Relaxed point defects in Ba2GaSe4 (P21/c)

Each is one defect in a periodic cell, named by the atoms that it adds and removes. Nearby atoms may have rearranged, and its site needn't be the most stable one. Unless it was free, the lattice is the bulk crystal's, which may come from another functional.

Ba in place of one Ga atom (Ba33Ga15Se64, charge +1), loosely relaxed in r2SCAN+rVV10:
112
Lattice="0 -12.8757 0 -13.2289 0 0.0012 5.1139 0 -19.9756" pbc="T T T"
Se 3.639 -11.352 -19.681
Se -0.103 -8.056 -19.67
Se -0.054 -1.618 -19.661
Se 3.614 -4.909 -19.583
Ba 3.357 -8.119 -19.161
Ba 3.36 -1.688 -19.191
Ba 0.194 -11.294 -18.959
Ba 0.214 -4.853 -18.951
Ga -3.523 -10.774 -18.07
Ga -6.027 -7.585 -17.975
Ga -3.51 -4.334 -18.05
Ga -6.018 -1.152 -18.018
Se -3.782 -8.377 -17.752
Se -3.776 -1.935 -17.707
Se -5.741 -11.628 -17.518
Se -5.724 -5.193 -17.487
Se -7.849 -1.739 -16.686
Se -7.844 -8.195 -16.636
Se -1.873 -11.351 -16.461
Se 1.772 -9.356 -16.499
Se 1.757 -6.961 -16.451
Se 1.763 -2.858 -16.464
Se 1.747 -0.463 -16.481
Se -1.849 -4.886 -16.441
Ba -8.714 -11.375 -16.182
Ba -8.717 -4.923 -16.216
Ba -1.211 -8.124 -15.808
Ba -1.192 -1.675 -15.675
Ba -4.382 -11.349 -14.346
Ba -4.343 -4.883 -14.318
Se -3.735 -8.112 -13.683
Ba 3.24 -8.141 -13.669
Ba 3.197 -1.704 -13.694
Se -3.718 -1.696 -13.589
Se -7.277 -10.168 -13.452
Se -7.263 -6.062 -13.506
Se -7.247 -3.667 -13.5
Se -7.298 -12.558 -13.434
Se 2.366 -4.953 -13.333
Se 2.387 -11.426 -13.222
Se 0.131 -8.53 -12.809
Se 0.176 -1.955 -12.544
Se -1.807 -11.635 -12.356
Se -1.717 -5.188 -12.381
Ga 0.436 -10.864 -12.065
Ga -2.026 -7.599 -12.117
Ga 0.503 -4.336 -12.055
Ga -2.057 -1.146 -11.984
Ba -5.773 -8.081 -11.043
Ba -5.742 -1.637 -10.98
Ba -8.835 -4.891 -10.775
Ba -8.895 -11.23 -10.62
Se -9.207 -8.03 -10.29
Se -5.43 -4.825 -10.293
Se -9.118 -1.67 -10.284
Se -5.552 -11.308 -10.223
Se -2.531 -8.062 -9.859
Se 0.915 -11.067 -9.654
Ba 0.812 -7.821 -9.741
Se 1.084 -4.626 -9.696
Se -2.581 -1.59 -9.718
Ba 0.8 -1.467 -9.264
Ba -2.45 -11.262 -9.052
Ba -2.288 -4.78 -9.081
Ga -6.118 -11.809 -7.964
Ga -5.799 -5.435 -8.029
Ga -8.521 -2.105 -7.978
Se -5.739 -7.814 -7.857
Se -6.269 -1.378 -7.675
Se -8.154 -4.598 -7.447
Se -8.292 -10.998 -7.337
Ba -8.629 -7.89 -7.063
Se 1.497 -7.851 -6.67
Se -0.647 -6.791 -6.692
Se -10.392 -1.536 -6.669
Se -0.798 -2.72 -6.555
Se -0.804 -0.298 -6.452
Ba -11.314 -11.289 -6.43
Se -4.406 -11.238 -6.398
Se -4.211 -4.769 -6.355
Ba -11.365 -4.605 -6.317
Ba -3.704 -1.553 -5.682
Ba -3.593 -8.052 -5.552
Se -0.98 -10.187 -5.309
Ba -6.964 -11.257 -4.338
Ba -6.823 -4.673 -4.322
Ba 0.602 -1.569 -3.759
Se -9.977 -12.26 -3.578
Se -9.937 -9.862 -3.622
Se -6.281 -7.96 -3.636
Ba 0.552 -7.848 -3.577
Se -9.794 -6.023 -3.626
Se -9.844 -3.627 -3.581
Se -6.252 -1.522 -3.555
Se -0.26 -4.673 -3.282
Se -0.418 -11.079 -3.205
Se -2.404 -1.254 -2.502
Se -2.427 -7.649 -2.416
Se -4.458 -10.897 -2.304
Se -4.338 -4.503 -2.258
Ga -2.322 -11.782 -1.903
Ga -4.657 -8.488 -1.943
Ga -2.088 -5.248 -1.93
Ga -4.623 -2.117 -1.927
Ba -8.321 -7.97 -1.032
Ba -8.301 -1.564 -0.998
Ba -11.378 -11.14 -0.752
Ba -11.438 -4.727 -0.766
Se -8.054 -11.221 -0.359
Se -11.719 -7.937 -0.354
Se -11.695 -1.48 -0.413
Se -8.051 -4.785 -0.335

Ba in place of one Ga atom (Ba33Ga15Se64, charge -1), loosely relaxed in r2SCAN+rVV10:
112
Lattice="0 -12.8757 0 -13.2289 0 0.0012 5.1139 0 -19.9756" pbc="T T T"
Se -0.143 -8.068 -19.658
Se 3.557 -11.341 -19.617
Se 3.581 -4.9 -19.591
Se -0.076 -1.635 -19.638
Ba 3.34 -8.122 -19.17
Ba 3.34 -1.673 -19.192
Ba 0.185 -11.304 -19.007
Ba 0.196 -4.868 -18.974
Ga -3.521 -10.786 -18.042
Ga -6.033 -7.602 -17.975
Ga -3.51 -4.357 -18.033
Ga -6.034 -1.163 -17.965
Se -3.787 -8.392 -17.704
Se -3.795 -1.968 -17.636
Se -5.734 -11.643 -17.466
Se -5.728 -5.208 -17.475
Se -7.891 -1.734 -16.655
Se -7.861 -8.194 -16.637
Se 1.771 -9.347 -16.508
Se 1.756 -6.95 -16.471
Se 1.752 -2.868 -16.468
Se 1.734 -0.473 -16.477
Se -1.846 -11.357 -16.448
Se -1.832 -4.904 -16.433
Ba -8.724 -11.372 -16.197
Ba -8.729 -4.919 -16.235
Ba -1.165 -8.141 -15.755
Ba -1.178 -1.684 -15.65
Ba -4.344 -11.354 -14.329
Ba -4.335 -4.866 -14.327
Se -3.67 -8.114 -13.721
Ba 3.25 -8.148 -13.705
Ba 3.186 -1.702 -13.702
Se -3.684 -1.682 -13.568
Se -7.275 -12.575 -13.464
Se -7.253 -10.187 -13.475
Se -7.26 -6.057 -13.534
Se -7.256 -3.662 -13.542
Se 2.334 -4.947 -13.363
Se 2.386 -11.422 -13.279
Se 0.253 -8.46 -12.659
Se 0.192 -1.983 -12.513
Se -1.736 -5.169 -12.398
Se -1.762 -11.62 -12.336
Ga -1.943 -7.583 -12.146
Ga 0.487 -10.824 -12.023
Ga 0.49 -4.381 -12.019
Ga -2.025 -1.132 -11.94
Ba -5.687 -8.076 -11.149
Ba -5.741 -1.604 -11.002
Ba -8.894 -4.912 -10.818
Ba -8.908 -11.296 -10.656
Se -9.187 -8.083 -10.485
Se -5.508 -4.754 -10.371
Se -9.127 -1.71 -10.315
Se -5.561 -11.285 -10.208
Se -2.45 -8.101 -9.945
Se 0.994 -11.204 -9.669
Se 1.015 -4.763 -9.674
Se -2.59 -1.617 -9.701
Ba 0.815 -8.001 -9.247
Ba 0.794 -1.561 -9.232
Ba -2.435 -11.214 -9.006
Ba -2.427 -4.912 -9.045
Ga -5.826 -5.262 -8.054
Ga -6.126 -11.877 -7.957
Se -5.297 -7.599 -8.046
Ga -8.559 -2.115 -7.983
Se -6.271 -1.436 -7.71
Ba -8.245 -8.012 -7.461
Se -8.199 -4.618 -7.496
Se -8.318 -11.159 -7.335
Se -10.43 -1.592 -6.679
Se -1.014 -9.19 -6.576
Se -1.024 -6.791 -6.587
Se -0.855 -2.722 -6.488
Se -0.796 -0.33 -6.526
Se -4.459 -11.223 -6.371
Ba -11.326 -11.201 -6.254
Se -10.978 -7.969 -6.291
Se -4.369 -4.583 -6.298
Ba -11.382 -4.777 -6.228
Ba -3.734 -1.466 -5.625
Ba -3.738 -7.995 -5.436
Ba -6.988 -11.248 -4.28
Ba -6.939 -4.632 -4.287
Ba 0.47 -7.951 -3.739
Ba 0.576 -1.511 -3.746
Se -6.387 -7.94 -3.566
Se -9.877 -5.908 -3.551
Se -9.933 -10.047 -3.526
Se -6.283 -1.501 -3.513
Se -9.905 -12.452 -3.423
Se -9.899 -3.503 -3.437
Se -0.282 -11.13 -3.311
Se -0.29 -4.683 -3.301
Se -2.415 -1.209 -2.472
Se -2.457 -7.648 -2.384
Se -4.368 -10.883 -2.331
Se -4.361 -4.475 -2.27
Ga -2.124 -11.683 -1.983
Ga -2.114 -5.248 -1.951
Ga -4.7 -8.502 -1.937
Ga -4.622 -2.081 -1.916
Ba -8.402 -8.002 -1.015
Ba -8.344 -1.566 -0.958
Ba -11.507 -11.19 -0.762
Ba -11.487 -4.749 -0.771
Se -8.083 -11.233 -0.323
Se -11.749 -7.956 -0.339
Se -8.071 -4.804 -0.313
Se -11.729 -1.526 -0.323

Ba in place of one Ga atom (Ba33Ga15Se64, charge -3), loosely relaxed in r2SCAN+rVV10:
112
Lattice="0 -12.8757 0 -13.2289 0 0.0012 5.1139 0 -19.9756" pbc="T T T"
Se 3.579 -11.321 -19.714
Se -0.188 -8.072 -19.679
Se 3.636 -4.885 -19.612
Se -0.147 -1.639 -19.632
Ba 0.161 -11.313 -19.102
Ba 3.225 -8.155 -19.014
Ba 3.229 -1.612 -19.046
Ba 0.302 -4.872 -18.781
Ga -3.538 -10.741 -18.096
Ga -6.033 -7.587 -17.976
Ga -3.541 -4.361 -18.024
Ga -6.024 -1.156 -17.985
Se -3.772 -8.354 -17.706
Se -3.79 -1.958 -17.634
Se -5.728 -11.625 -17.531
Se -5.778 -5.194 -17.476
Se -7.858 -1.729 -16.653
Se -7.836 -8.209 -16.62
Se 1.686 -12.655 -16.527
Se -1.893 -11.367 -16.524
Se 1.725 -10.042 -16.52
Se 1.748 -6.828 -16.508
Se 1.766 -2.97 -16.522
Se -1.888 -4.917 -16.418
Ba -8.619 -11.373 -16.199
Ba -8.898 -4.925 -16.242
Ba -0.992 -8.212 -15.829
Ba -1.011 -1.643 -15.773
Ba -4.323 -11.354 -14.376
Ba -4.351 -4.86 -14.349
Ba 3.186 -8.18 -13.872
Ba 3.123 -1.675 -13.92
Se -3.617 -8.113 -13.757
Se -3.628 -1.674 -13.622
Se -7.281 -6.048 -13.529
Se -7.276 -3.649 -13.531
Se -7.253 -12.576 -13.431
Se -7.228 -10.184 -13.435
Se 2.366 -4.95 -13.269
Se 2.444 -11.443 -13.122
Se 0.271 -8.462 -12.619
Se 0.214 -1.98 -12.504
Se -1.745 -5.158 -12.368
Se -1.748 -11.605 -12.322
Ga -1.933 -7.578 -12.156
Ga 0.509 -10.827 -11.974
Ga 0.495 -4.384 -12.005
Ga -2.002 -1.129 -11.977
Ba -5.672 -8.064 -11.174
Ba -5.717 -1.605 -11.037
Ba -8.871 -4.906 -10.804
Ba -8.871 -11.289 -10.611
Se -9.177 -8.079 -10.49
Se -5.491 -4.748 -10.343
Se -9.101 -1.709 -10.293
Se -5.542 -11.284 -10.18
Se -2.447 -8.099 -9.947
Se -2.574 -1.612 -9.725
Se 0.977 -11.189 -9.597
Se 1.002 -4.752 -9.632
Ba 0.822 -7.985 -9.25
Ba 0.813 -1.555 -9.238
Ba -2.428 -11.215 -8.997
Ba -2.417 -4.904 -9.036
Se -5.289 -7.614 -8.036
Ga -5.822 -5.278 -8.033
Ga -8.54 -2.117 -7.981
Ga -6.112 -11.887 -7.934
Se -6.245 -1.445 -7.71
Ba -8.251 -7.997 -7.463
Se -8.183 -4.618 -7.453
Se -8.296 -11.152 -7.296
Se -10.417 -1.594 -6.673
Se -1.026 -9.182 -6.57
Se -1.041 -6.785 -6.576
Se -0.861 -2.741 -6.496
Se -0.802 -0.351 -6.521
Ba -11.338 -11.207 -6.259
Se -4.45 -11.236 -6.347
Se -10.993 -7.97 -6.293
Se -4.374 -4.601 -6.267
Ba -11.387 -4.776 -6.227
Ba -3.732 -1.479 -5.595
Ba -3.739 -8.01 -5.4
Ba -6.994 -11.255 -4.245
Ba -6.933 -4.65 -4.225
Ba 0.456 -7.953 -3.724
Ba 0.558 -1.529 -3.73
Se -9.944 -10.045 -3.552
Se -6.406 -7.946 -3.576
Se -9.888 -5.913 -3.558
Se -9.907 -3.509 -3.455
Se -6.287 -1.517 -3.505
Se -9.917 -12.451 -3.449
Se -0.285 -11.155 -3.4
Se -0.31 -4.696 -3.326
Se -4.333 -10.857 -2.425
Se -2.431 -1.241 -2.448
Se -2.451 -7.655 -2.34
Se -4.382 -4.508 -2.195
Ga -2.106 -11.704 -2.029
Ga -4.705 -8.496 -1.936
Ga -2.115 -5.251 -1.926
Ga -4.643 -2.115 -1.879
Ba -8.425 -7.977 -1.009
Ba -8.373 -1.575 -0.943
Ba -11.546 -11.184 -0.798
Ba -11.506 -4.744 -0.761
Se -8.132 -11.213 -0.387
Se -11.765 -7.957 -0.339
Se -8.09 -4.803 -0.305
Se -11.748 -1.519 -0.341

Ba in place of one Ga atom (Ba33Ga15Se64, charge -4, atomic moments summing to 0.6 μB), loosely relaxed in r2SCAN+rVV10:
112
Lattice="0 -12.8757 0 -13.2289 0 0.0012 5.1139 0 -19.9756" pbc="T T T"
Se 3.584 -11.322 -19.716
Se -0.173 -8.071 -19.678
Se 3.636 -4.886 -19.614
Se -0.145 -1.646 -19.639
Ba 0.164 -11.313 -19.107
Ba 3.233 -8.153 -19.009
Ba 3.232 -1.615 -19.047
Ba 0.305 -4.875 -18.79
Ga -3.536 -10.74 -18.097
Ga -6.039 -7.585 -17.966
Ga -3.539 -4.356 -18.025
Ga -6.03 -1.156 -17.977
Se -3.776 -8.353 -17.71
Se -3.792 -1.954 -17.642
Se -5.731 -11.621 -17.535
Se -5.779 -5.188 -17.474
Se -7.838 -8.199 -16.591
Se -7.864 -1.725 -16.634
Se 1.694 -12.662 -16.519
Se -1.892 -11.361 -16.514
Se 1.723 -10.036 -16.52
Se 1.752 -6.825 -16.504
Se 1.767 -2.97 -16.523
Se -1.883 -4.908 -16.414
Ba -8.901 -4.921 -16.251
Ba -8.621 -11.369 -16.207
Ba -0.992 -8.202 -15.858
Ba -1.009 -1.643 -15.795
Ba -4.329 -11.35 -14.386
Ba -4.351 -4.858 -14.359
Ba 3.185 -8.174 -13.875
Ba 3.12 -1.678 -13.926
Se -3.623 -8.109 -13.771
Se -3.627 -1.671 -13.63
Se -7.281 -6.044 -13.533
Se -7.276 -3.646 -13.533
Se -7.257 -12.576 -13.434
Se -7.233 -10.184 -13.436
Se 2.367 -4.947 -13.27
Se 2.444 -11.441 -13.125
Se 0.26 -8.473 -12.655
Se 0.208 -1.978 -12.518
Se -1.747 -5.156 -12.365
Se -1.759 -11.598 -12.317
Ga -1.936 -7.577 -12.171
Ga 0.506 -10.832 -11.973
Ga 0.496 -4.379 -12
Ga -2.004 -1.122 -11.981
Ba -5.679 -8.063 -11.171
Ba -5.719 -1.604 -11.038
Ba -8.875 -4.911 -10.803
Ba -8.875 -11.286 -10.604
Se -9.15 -8.081 -10.489
Se -5.493 -4.747 -10.34
Se -9.09 -1.71 -10.319
Se -5.543 -11.284 -10.175
Se -2.46 -8.1 -9.964
Se -2.576 -1.611 -9.731
Se 0.973 -11.185 -9.602
Se 0.998 -4.743 -9.635
Ba 0.804 -7.977 -9.292
Ba 0.812 -1.55 -9.244
Ba -2.429 -11.21 -8.976
Ba -2.422 -4.906 -9.019
Se -5.283 -7.615 -8.036
Ga -5.825 -5.28 -8.025
Ga -8.541 -2.117 -7.996
Ga -6.113 -11.896 -7.925
Se -6.241 -1.455 -7.719
Se -8.184 -4.622 -7.462
Ba -8.248 -8.007 -7.424
Se -8.298 -11.16 -7.297
Se -10.426 -1.596 -6.716
Se -1.041 -9.176 -6.58
Se -1.057 -6.778 -6.581
Se -0.845 -2.741 -6.504
Se -0.787 -0.348 -6.523
Se -11.048 -7.959 -6.448
Se -4.469 -11.241 -6.329
Ba -11.306 -11.183 -6.169
Ba -11.35 -4.786 -6.151
Se -4.398 -4.598 -6.249
Ba -3.724 -1.482 -5.582
Ba -3.735 -8.005 -5.388
Ba -7.061 -11.251 -4.2
Ba -6.996 -4.653 -4.182
Ba 0.536 -7.948 -3.747
Ba 0.597 -1.527 -3.718
Se -6.379 -7.942 -3.567
Se -9.931 -9.895 -3.476
Se -9.879 -6.041 -3.484
Se -6.269 -1.519 -3.509
Se -9.919 -12.574 -3.446
Se -0.299 -11.144 -3.403
Se -9.913 -3.403 -3.444
Se -0.313 -4.696 -3.328
Se -4.34 -10.867 -2.424
Se -2.417 -1.249 -2.442
Se -2.419 -7.677 -2.338
Se -4.375 -4.519 -2.2
Ga -2.112 -11.709 -2.032
Ga -4.684 -8.5 -1.935
Ga -2.109 -5.272 -1.93
Ga -4.634 -2.121 -1.885
Ba -8.449 -7.988 -1.044
Ba -8.413 -1.576 -0.996
Ba -11.512 -11.191 -0.846
Ba -11.476 -4.752 -0.8
Se -8.116 -11.225 -0.371
Se -11.794 -7.963 -0.303
Se -8.067 -4.804 -0.291
Se -11.78 -1.526 -0.309

Ba in place of one Se atom (Ba33Ga16Se63, charge +2), loosely relaxed in r2SCAN+rVV10:
112
Lattice="0 -12.8757 0 -13.2289 0 0.0012 5.1139 0 -19.9756" pbc="T T T"
Se -0.057 -8.065 -19.688
Se 3.625 -11.362 -19.601
Se 3.631 -4.924 -19.634
Se -0.021 -1.633 -19.622
Ba 3.281 -8.139 -19.357
Ba 3.396 -1.695 -19.186
Ba 0.224 -11.314 -18.982
Ba 0.22 -4.857 -19
Ga -6.015 -7.579 -18.261
Ga -3.451 -10.816 -17.973
Ga -3.478 -4.372 -17.959
Ga -5.993 -1.163 -17.854
Se -3.738 -8.373 -17.729
Se -3.774 -1.995 -17.483
Se -5.667 -11.616 -17.335
Se -5.677 -5.318 -17.342
Se -7.879 -8.236 -16.9
Se 1.819 -9.333 -16.496
Se 1.825 -6.944 -16.499
Se 1.795 -2.909 -16.464
Se -7.838 -1.764 -16.524
Se 1.782 -0.517 -16.452
Se -1.799 -4.937 -16.366
Se -1.804 -11.283 -16.323
Ba -8.736 -4.939 -16.265
Ba -8.755 -11.409 -16.248
Ba -1.037 -8.089 -15.612
Ba -1.092 -1.694 -15.612
Ba -5.399 -8.163 -15.018
Ba -4.25 -11.685 -14.212
Ba -4.2 -4.643 -14.202
Ba 3.189 -1.738 -13.669
Ba 3.093 -8.175 -13.632
Se -7.232 -3.77 -13.579
Se -7.257 -12.552 -13.539
Se -3.642 -1.725 -13.423
Se 2.398 -11.427 -13.314
Se -7.198 -10.162 -13.344
Se -7.212 -6.157 -13.333
Se 2.375 -4.981 -13.3
Se 0.079 -8.464 -12.532
Se 0.196 -2.039 -12.489
Se -1.73 -5.315 -12.386
Se -1.711 -11.644 -12.295
Ga -2.443 -7.804 -12.281
Ga 0.535 -10.801 -12.011
Ga 0.47 -4.453 -12.001
Ga -1.95 -1.134 -11.831
Ba -5.757 -1.658 -10.865
Ba -8.934 -11.369 -10.675
Ba -5.749 -8.098 -10.675
Ba -8.941 -4.911 -10.677
Se -5.516 -11.323 -10.26
Se -9.142 -8.144 -10.319
Se -5.539 -4.85 -10.264
Se -9.12 -1.707 -10.332
Se -2.643 -8.06 -9.814
Se 1.049 -11.172 -9.662
Se 1.036 -4.73 -9.652
Se -2.599 -1.591 -9.626
Ba 0.714 -7.958 -9.298
Ba 0.803 -1.521 -9.205
Ba -2.361 -4.843 -9.083
Ba -2.351 -11.203 -8.988
Ga -6.06 -11.729 -7.984
Ga -6.073 -5.232 -7.983
Ga -8.588 -2.013 -7.959
Ga -8.634 -8.469 -7.946
Se -6.349 -1.235 -7.597
Se -6.424 -7.614 -7.533
Se -8.28 -10.851 -7.441
Se -8.295 -4.395 -7.445
Se -10.52 -7.884 -6.701
Se -10.447 -1.431 -6.668
Se -0.835 -6.751 -6.571
Se -0.846 -9.147 -6.539
Se -0.821 -2.688 -6.481
Se -0.801 -0.292 -6.492
Se -4.383 -11.158 -6.404
Se -4.36 -4.702 -6.435
Ba -11.289 -11.137 -6.239
Ba -11.298 -4.688 -6.239
Ba -3.744 -7.944 -5.706
Ba -3.726 -1.504 -5.628
Ba -6.907 -11.184 -4.313
Ba -6.895 -4.708 -4.337
Ba 0.621 -7.914 -3.835
Ba 0.623 -1.466 -3.754
Se -6.241 -7.95 -3.587
Se -9.831 -12.378 -3.452
Se -9.85 -9.985 -3.47
Se -9.822 -5.886 -3.498
Se -9.831 -3.491 -3.462
Se -6.251 -1.502 -3.508
Se -0.214 -11.083 -3.282
Se -0.215 -4.659 -3.327
Se -2.38 -7.62 -2.573
Se -2.355 -1.223 -2.463
Se -4.313 -10.908 -2.286
Se -4.325 -4.459 -2.299
Ga -2.066 -11.705 -1.987
Ga -4.58 -8.508 -1.982
Ga -2.075 -5.232 -2.023
Ga -4.58 -2.068 -1.917
Ba -8.257 -7.989 -1.08
Ba -8.266 -1.566 -0.922
Ba -11.459 -4.691 -0.788
Ba -11.447 -11.186 -0.743
Se -11.676 -7.924 -0.523
Se -8.053 -11.228 -0.249
Se -8.093 -4.806 -0.236
Se -11.645 -1.497 -0.21

Ba in place of one Se atom (Ba33Ga16Se63, charge +4), relaxed in r2SCAN+rVV10:
112
Lattice="0 -12.8757 0 -13.2289 0 0.0012 5.1139 0 -19.9756" pbc="T T T"
Se 3.497 -11.4 -19.664
Se -0.181 -8.147 -19.666
Se -0.176 -1.662 -19.725
Se 3.604 -4.969 -19.648
Ba 3.19 -1.763 -19.333
Ba 3.225 -8.146 -19.234
Ba 0.083 -11.362 -18.971
Ba 0.165 -4.93 -19.038
Ga -6.226 -2.464 -18.293
Ga -6.199 -7.545 -18.112
Ga -3.448 -4.419 -18.11
Ga -3.39 -10.286 -17.923
Se -3.876 -1.981 -17.854
Se -3.874 -8.009 -17.617
Se -5.833 -4.977 -17.626
Se -7.9 -1.66 -16.832
Se -7.884 -8.214 -16.65
Se 1.576 -9.307 -16.477
Se 1.663 -6.923 -16.475
Se 1.69 -2.951 -16.494
Se 1.634 -0.571 -16.529
Ba 4.044 -11.352 -16.428
Se -1.897 -4.901 -16.421
Ba -8.812 -4.927 -16.211
Se -2.379 -11.281 -16.099
Ba -5.337 -0.137 -15.788
Ba -1.204 -1.758 -15.652
Ba -1.24 -8.03 -15.496
Se -7.061 -10.378 -14.346
Ba -4.33 -4.823 -14.215
Ba 3.268 -8.109 -13.742
Ba 3.204 -1.71 -13.718
Se -7.233 -6.015 -13.52
Se -7.245 -3.618 -13.533
Se -3.657 -1.597 -13.499
Se -3.741 -7.952 -13.447
Se 2.419 -4.963 -13.35
Se -7.26 -12.594 -13.34
Se 2.559 -11.335 -13.318
Ba -4.221 -11.008 -13.065
Se 0.238 -2.043 -12.576
Se 0.254 -8.392 -12.503
Se -1.383 -11.678 -12.351
Se -1.667 -5.163 -12.368
Ga 0.572 -4.414 -12.012
Ga 0.756 -10.739 -11.942
Ga -1.963 -7.514 -11.884
Ga -1.879 -1.129 -11.914
Ba -5.707 -1.602 -10.874
Ba -5.711 -7.847 -10.791
Ba -8.849 -4.851 -10.765
Ba -8.826 -11.316 -10.663
Se -9.028 -8.106 -10.387
Se -9.077 -1.645 -10.367
Se -5.417 -4.73 -10.285
Se -5.444 -11.135 -10.197
Se -2.536 -7.992 -9.664
Se 1.119 -4.707 -9.684
Se -2.547 -1.52 -9.712
Se 1.204 -11.126 -9.615
Ba 0.889 -1.491 -9.263
Ba 0.879 -7.926 -9.238
Ba -2.276 -4.74 -9.014
Ba -2.223 -11.18 -8.948
Ga -8.524 -8.417 -7.996
Ga -6 -5.178 -8.022
Ga -8.545 -1.981 -7.994
Ga -6.011 -11.66 -7.928
Se -6.302 -1.173 -7.655
Se -6.324 -7.561 -7.578
Se -8.222 -10.801 -7.455
Se -8.231 -4.361 -7.518
Se -10.392 -7.895 -6.697
Se -10.395 -1.418 -6.683
Se -0.787 -2.695 -6.593
Se -0.765 -0.302 -6.56
Se -0.79 -9.147 -6.55
Se -0.772 -6.753 -6.547
Se -4.313 -11.131 -6.381
Se -4.315 -4.683 -6.433
Ba -11.243 -11.139 -6.259
Ba -11.248 -4.711 -6.344
Ba -3.702 -7.916 -5.659
Ba -3.705 -1.504 -5.694
Ba -6.94 -11.204 -4.375
Ba -6.902 -4.798 -4.414
Ba 0.572 -1.561 -3.853
Ba 0.55 -7.966 -3.827
Se -6.283 -8.004 -3.597
Se -9.849 -6.001 -3.62
Se -9.86 -3.601 -3.591
Se -6.297 -1.56 -3.649
Se -0.392 -4.716 -3.465
Se -9.886 -12.397 -3.426
Se -0.366 -11.15 -3.392
Se -9.908 -10.007 -3.442
Se -2.443 -1.269 -2.551
Se -2.436 -7.72 -2.477
Se -4.4 -4.532 -2.295
Se -4.47 -10.988 -2.23
Ga -2.206 -11.752 -2.073
Ga -4.67 -8.569 -1.956
Ga -2.147 -5.304 -2.027
Ga -4.676 -2.131 -2.019
Ba -8.357 -8.005 -1.098
Ba -8.359 -1.603 -1.143
Ba -11.55 -4.88 -1.043
Ba -11.693 -11.28 -0.864
Se -11.805 -1.717 -0.496
Se -11.78 -8.053 -0.393
Se -8.119 -4.823 -0.385
Se -8.429 -11.231 -0.03

Ba in place of one Se atom (Ba33Ga16Se63, charge -2), loosely relaxed in r2SCAN+rVV10:
112
Lattice="0 -12.8757 0 -13.2289 0 0.0012 5.1139 0 -19.9756" pbc="T T T"
Se -0.142 -8.071 -19.677
Se 3.613 -4.896 -19.74
Se -0.105 -1.622 -19.688
Se 3.635 -11.33 -19.626
Ba 3.165 -8.048 -19.111
Ba 0.139 -4.853 -19.054
Ba 3.225 -1.717 -19.127
Ba 0.296 -11.312 -18.72
Ga -6.034 -7.547 -18.238
Ga -3.528 -10.79 -17.962
Ga -3.545 -4.312 -17.988
Ga -6.024 -1.141 -18.003
Se -3.754 -8.334 -17.762
Se -3.785 -1.918 -17.562
Se -5.737 -5.237 -17.454
Se -5.776 -11.605 -17.426
Se -7.85 -8.213 -16.858
Se -7.889 -1.778 -16.775
Se 1.874 -9.457 -16.506
Se 1.777 -6.158 -16.547
Se 1.733 -3.53 -16.54
Se 1.722 -0.463 -16.535
Se -1.964 -4.947 -16.359
Se -1.969 -11.243 -16.241
Ba -8.871 -11.461 -16.093
Ba -8.582 -4.868 -15.984
Ba -0.794 -8.029 -15.752
Ba -0.997 -1.786 -15.655
Ba -5.376 -8.217 -14.965
Ba -4.52 -11.927 -14.259
Ba -4.407 -4.562 -14.129
Ba 3.031 -1.78 -13.898
Ba 3.273 -8.167 -13.82
Se -7.116 -10.145 -13.4
Se -7.104 -6.239 -13.365
Se -3.515 -1.786 -13.356
Se -7.264 -0.5 -13.362
Se -7.214 -2.988 -13.348
Se 2.412 -11.455 -13.232
Se 2.403 -5.004 -13.145
Se 0.142 -8.429 -12.573
Se -1.736 -5.249 -12.384
Se 0.244 -2 -12.398
Se -1.766 -11.591 -12.303
Ga -2.395 -7.761 -12.33
Ga 0.511 -10.774 -12.039
Ga 0.472 -4.43 -11.941
Ga -1.895 -1.072 -11.798
Ba -5.788 -8.115 -10.87
Ba -8.776 -11.397 -10.822
Ba -8.757 -4.85 -10.786
Ba -5.672 -1.67 -10.746
Se -9.122 -8.133 -10.324
Se -5.441 -11.318 -10.212
Se -5.438 -4.876 -10.236
Se -9.102 -1.682 -10.17
Se -2.622 -8.045 -9.833
Se 1.052 -11.163 -9.666
Se 1.047 -4.717 -9.579
Se -2.5 -1.561 -9.568
Ba 0.759 -7.949 -9.353
Ba 0.891 -1.507 -9.155
Ba -2.313 -4.849 -9.084
Ba -2.312 -11.17 -8.99
Ga -6.03 -11.728 -7.962
Ga -8.604 -8.477 -7.992
Ga -6.026 -5.291 -7.985
Ga -8.573 -2.038 -7.87
Se -6.361 -7.675 -7.598
Se -8.258 -10.862 -7.462
Se -6.341 -1.22 -7.483
Se -8.248 -4.443 -7.426
Se -10.49 -7.904 -6.718
Se -0.811 -6.771 -6.568
Se -0.82 -9.164 -6.545
Se -0.79 -2.682 -6.451
Se -10.418 -1.465 -6.531
Se -0.772 -0.284 -6.455
Se -4.351 -11.164 -6.366
Se -4.336 -4.728 -6.412
Ba -11.264 -11.134 -6.277
Ba -11.281 -4.728 -6.262
Ba -3.722 -7.954 -5.688
Ba -3.695 -1.52 -5.615
Ba -6.898 -11.184 -4.306
Ba -6.902 -4.746 -4.331
Ba 0.594 -7.937 -3.807
Ba 0.621 -1.479 -3.716
Se -6.244 -7.97 -3.583
Se -6.28 -1.521 -3.565
Se -9.841 -12.335 -3.501
Se -9.853 -9.943 -3.49
Se -9.832 -5.946 -3.503
Se -9.84 -3.551 -3.516
Se -0.24 -4.7 -3.428
Se -0.256 -11.1 -3.326
Se -2.401 -7.685 -2.518
Se -2.388 -1.206 -2.482
Se -4.314 -4.456 -2.381
Se -4.371 -10.954 -2.193
Ga -2.069 -5.276 -2.053
Ga -2.086 -11.68 -1.952
Ga -4.614 -2.072 -1.952
Ga -4.613 -8.558 -1.938
Ba -8.304 -7.994 -1.054
Ba -8.301 -1.535 -0.97
Ba -11.491 -11.156 -0.755
Ba -11.525 -4.697 -0.815
Se -11.709 -7.914 -0.521
Se -11.64 -1.482 -0.381
Se -8.16 -4.773 -0.283
Se -8.076 -11.227 -0.236
